Relaxed crystal structures

CaZr4(PO4)6 (R-3), relaxed in r2SCAN+rVV10:
{"group": "R-3", "cell": {"a": 8.801, "c": 22.659}, "sites": [["Ca", "3a", 0, 0, 0], ["Zr", "6c", 0, 0, 0.1483], ["Zr", "6c", 0, 0, 0.3608], ["P", "18f", 0.0113, 0.2928, 0.7469], ["O", "18f", 0.0115, 0.1987, 0.8039], ["O", "18f", 0.0042, 0.825, 0.9169], ["O", "18f", 0.0504, 0.2178, 0.4087], ["O", "18f", 0.0509, 0.2125, 0.6937]]}

Na2ZrTe3 (C2/m), relaxed in r2SCAN+rVV10:
{"group": "C2/m", "cell": {"a": 7.447, "b": 12.931, "c": 7.752, "beta": 108.81}, "sites": [["Na", "2a", 0, 0, 0], ["Na", "2d", 0, 0.5, 0.5], ["Na", "4g", 0, 0.3448, 0], ["Zr", "4h", 0, 0.1698, 0.5], ["Te", "4i", 0.2182, 0, 0.7244], ["Te", "8j", 0.2436, 0.1789, 0.2699]]}
